Relaxed point defects in SnNb3 (Pm-3n)

Each is one defect in a periodic cell, named by the atoms that it adds and removes. Nearby atoms may have rearranged, and its site needn't be the most stable one. Unless it was free, the lattice is the bulk crystal's, which may come from another functional.

One interstitial O atom (Nb12OSn4), relaxed in r2SCAN with the lattice free:
17
Lattice="5.3486 5.3656 -0.0921 0 5.2738 5.2901 5.3486 -5.3656 0.0921" pbc="T T T"
Sn 5.351 -0.025 0.001
Sn 5.351 5.439 0.029
Nb 2.693 -1.302 0.122
Nb 8.009 -1.302 0.122
Nb 5.351 2.702 1.33
Nb 5.351 -2.632 1.403
Nb 3.973 0.111 2.594
Nb 6.73 0.111 2.594
Sn 2.721 2.703 2.678
Sn 7.982 2.703 2.678
Nb 4.045 5.378 2.671
Nb 6.657 5.378 2.671
O 5.351 -1.32 3.027
Nb 5.351 2.591 3.976
Nb 5.351 7.781 3.988
Nb 2.678 6.642 5.242
Nb 8.024 6.642 5.242
